Relaxed structures: Fm-3m TiN(100) on Fm-3m PbS(100)

2 cells of TiN(100) on 1 of PbS(100), with [010] along [011]; the film is strained by −0.7% and −0.7% in the plane and +0.5% along its normal. The learned potential PET-MAD placed the film on the substrate, for up to three pairs of terminations. DFT then relaxed up to 6 Å on each side of the interface, with the rest of the substrate held and the rest of the film rigid, and the same atoms of each slab alone.

The interface (12 N, 8 Pb, 8 S and 12 Ti atoms), relaxed in r2SCAN+rVV10:
40
Lattice="4.2033 0 0 0 4.2033 0 0 0 48" pbc="T T F"
Pb 2.106 2.104 6.905
S 0.006 0.008 6.951
S 2.107 2.099 9.682
Pb 0.003 4.201 9.726
S 0 0 12.835
Pb 2.102 2.102 12.835
Pb 0 0 15.807
S 2.102 2.102 15.807
S 0 0 18.779
Pb 2.102 2.102 18.779
Pb 0 0 21.752
S 2.102 2.102 21.752
Pb 2.096 2.122 24.715
S 4.196 0.036 24.781
Pb 4.201 4.166 27.58
S 2.08 2.234 27.685
N 2.071 0.197 30.431
Ti 2.071 2.296 30.423
N 4.172 2.298 30.429
Ti 4.171 0.203 30.576
N 4.171 0.2 32.541
N 2.07 2.301 32.51
Ti 2.07 0.199 32.581
Ti 4.172 2.303 32.581
Ti 2.07 2.301 34.645
N 2.07 0.201 34.709
Ti 4.172 0.201 34.656
N 4.171 2.303 34.709
Ti 2.07 0.201 36.815
N 4.173 0.2 36.784
N 2.071 2.301 36.784
Ti 4.171 2.302 36.815
N 2.071 0.198 38.92
Ti 4.171 0.199 38.9
Ti 2.07 2.3 38.9
N 4.173 2.3 38.92
Ti 2.072 0.198 40.907
Ti 4.173 2.3 40.907
N 4.174 0.201 41.097
N 2.073 2.302 41.097

The strained slab of Fm-3m TiN(100) alone (12 N and 12 Ti atoms), relaxed in r2SCAN+rVV10:
24
Lattice="4.2033 0 0 0 4.2033 0 0 0 24" pbc="T T F"
N 2.071 0.208 6.656
N 4.172 2.309 6.656
Ti 4.172 0.208 6.824
Ti 2.071 2.309 6.824
N 4.172 0.208 8.801
N 2.071 2.31 8.801
Ti 2.071 0.208 8.865
Ti 4.172 2.309 8.865
Ti 4.173 0.208 10.918
Ti 2.071 2.31 10.918
N 2.071 0.208 10.974
N 4.172 2.31 10.974
N 4.173 0.207 13.047
N 2.072 2.309 13.047
Ti 2.07 0.208 13.078
Ti 4.172 2.31 13.078
N 2.071 0.206 15.182
Ti 4.172 0.206 15.162
Ti 2.07 2.308 15.162
N 4.173 2.308 15.182
Ti 2.072 0.206 17.17
Ti 4.174 2.307 17.17
N 4.175 0.208 17.36
N 2.073 2.31 17.36
